Relaxed structures: P63/mmc Ru(10-11) on Fm-3m Cu(110)

4 cells of Ru(10-11) on 6 of Cu(110), with [11-2-3] along [1-10]; the film is strained by +3.7% and −0.8% in the plane and −0.8% along its normal. The learned potential PET-MAD placed the film on the substrate, for up to three pairs of terminations. DFT then relaxed up to 6 Å on each side of the interface, with the rest of the substrate held and the rest of the film rigid, and the same atoms of each slab alone.

The interface (Cu60Ru48), relaxed in r2SCAN+rVV10:
108
Lattice="-5.0479 0 0 -2.5239 -10.7081 0 0 0 38.4" pbc="T T F"
Cu -6.306 -8.925 7.544
Cu -3.782 -8.925 7.544
Cu -6.306 -5.356 7.544
Cu -3.782 -5.356 7.544
Cu -3.782 -1.787 7.544
Cu -1.258 -1.787 7.544
Cu -5.044 -7.141 8.679
Cu -2.52 -7.141 8.679
Cu -5.044 -3.571 8.679
Cu -2.52 -3.571 8.679
Cu -5.044 -0.002 8.679
Cu -2.52 -0.002 8.679
Cu -6.305 -8.923 9.976
Cu -3.781 -8.923 9.976
Cu -6.305 -5.354 9.976
Cu -3.781 -5.354 9.976
Cu -3.781 -1.784 9.976
Cu -1.257 -1.784 9.976
Cu -5.046 -7.139 11.211
Cu -2.523 -7.139 11.211
Cu -5.046 -3.57 11.211
Cu -2.523 -3.57 11.211
Cu -5.046 0 11.211
Cu -2.523 0 11.211
Cu -6.31 -8.924 12.45
Cu -3.786 -8.924 12.45
Cu -3.786 -5.354 12.45
Cu -1.262 -5.354 12.45
Cu -3.786 -1.785 12.45
Cu -1.262 -1.785 12.45
Cu -5.033 -7.078 13.737
Cu -2.514 -7.068 13.747
Cu -5.065 -3.629 13.746
Cu -2.529 -3.634 13.729
Cu -2.516 -0.006 13.67
Cu -0.004 -0.003 13.665
Cu -6.277 -8.832 14.902
Cu -3.813 -1.892 14.883
Cu -3.743 -8.814 14.959
Cu -1.289 -1.918 15.001
Cu -6.296 -5.345 15.082
Cu -3.802 -5.339 15.059
Cu -5.02 -10.681 16.036
Cu -5.041 -0.035 16.02
Cu -5.045 -7.024 16.372
Cu -2.529 -6.997 16.427
Cu -2.528 -3.739 16.364
Cu -5.064 -3.751 16.649
Cu -6.51 -9.087 17.244
Cu -3.581 -1.713 17.195
Cu -3.904 -9.037 17.376
Cu -1.07 -1.56 17.426
Cu -1.304 -5.495 18.223
Cu -2.624 -0.038 18.608
Cu -5.488 -7.731 18.663
Cu -3.84 -5.011 18.671
Cu -2.071 -3.224 18.675
Cu -2.558 -10.501 18.87
Cu -2.971 -7.441 18.876
Cu -4.544 -2.511 19.058
Ru -4.273 -9.335 20.517
Ru -1.218 -1.367 20.544
Ru -4.881 -6.608 20.624
Ru -5.598 -4.093 20.603
Ru -6.758 -8.622 20.828
Ru -2.362 -5.923 20.854
Ru -3.022 -3.307 20.945
Ru -3.658 -0.617 20.868
Ru -2.916 -10.404 22.493
Ru -3.517 -7.721 22.504
Ru -4.832 -2.369 22.522
Ru -4.146 -5.053 22.564
Ru -5.412 -9.69 22.824
Ru -6.04 -7.013 22.859
Ru -1.618 -4.339 22.905
Ru -2.284 -1.654 22.863
Ru -2.097 -8.764 24.558
Ru -2.727 -6.085 24.575
Ru -3.371 -3.396 24.572
Ru -4.004 -0.718 24.563
Ru -3.982 -10.704 24.898
Ru -4.608 -8.036 24.9
Ru -5.237 -5.361 24.924
Ru -0.831 -2.678 24.91
Ru -5.743 -9.792 26.582
Ru -6.374 -7.115 26.582
Ru -1.957 -4.438 26.582
Ru -2.588 -1.761 26.582
Ru -3.195 -9.068 26.926
Ru -3.826 -6.391 26.926
Ru -4.457 -3.713 26.926
Ru -5.088 -1.036 26.926
Ru -4.95 -8.15 28.652
Ru -5.581 -5.473 28.652
Ru -1.164 -2.796 28.652
Ru -1.795 -0.119 28.652
Ru -6.821 -10.092 28.967
Ru -2.404 -7.415 28.967
Ru -3.035 -4.738 28.967
Ru -3.666 -2.061 28.967
Ru -3.6 -9.217 30.611
Ru -4.231 -6.54 30.611
Ru -4.862 -3.863 30.611
Ru -0.445 -1.186 30.611
Ru -6.064 -8.459 30.898
Ru -1.647 -5.782 30.898
Ru -2.278 -3.104 30.898
Ru -2.909 -0.427 30.898

The strained slab of P63/mmc Ru(10-11) alone (Ru48), relaxed in r2SCAN+rVV10:
48
Lattice="-5.0479 0 0 -2.5239 -10.7081 0 0 0 24" pbc="T T F"
Ru -4.319 -9.409 6.859
Ru -4.95 -6.731 6.859
Ru -5.581 -4.055 6.859
Ru -1.164 -1.377 6.859
Ru -6.776 -8.626 7.138
Ru -2.359 -5.949 7.138
Ru -2.99 -3.272 7.138
Ru -3.621 -0.595 7.138
Ru -2.915 -10.443 8.768
Ru -3.546 -7.766 8.768
Ru -4.178 -5.089 8.768
Ru -4.808 -2.412 8.768
Ru -5.413 -9.705 9.091
Ru -6.045 -7.028 9.091
Ru -1.628 -4.351 9.091
Ru -2.259 -1.674 9.091
Ru -2.113 -8.774 10.823
Ru -2.744 -6.097 10.822
Ru -3.375 -3.42 10.822
Ru -4.006 -0.743 10.822
Ru -4.617 -8.053 11.161
Ru -5.248 -5.376 11.161
Ru -0.831 -2.699 11.161
Ru -1.462 -0.022 11.161
Ru -5.749 -9.813 12.831
Ru -6.38 -7.136 12.831
Ru -1.963 -4.459 12.831
Ru -2.594 -1.782 12.831
Ru -3.201 -9.089 13.175
Ru -3.832 -6.412 13.175
Ru -4.463 -3.735 13.175
Ru -5.094 -1.058 13.175
Ru -4.956 -8.172 14.902
Ru -5.587 -5.495 14.902
Ru -1.17 -2.818 14.902
Ru -1.801 -0.141 14.902
Ru -6.826 -10.114 15.217
Ru -2.409 -7.436 15.217
Ru -3.04 -4.76 15.217
Ru -3.671 -2.082 15.217
Ru -3.606 -9.239 16.861
Ru -4.237 -6.561 16.861
Ru -4.868 -3.884 16.861
Ru -0.451 -1.207 16.861
Ru -6.069 -8.48 17.148
Ru -1.653 -5.803 17.148
Ru -2.284 -3.126 17.148
Ru -2.914 -0.449 17.148
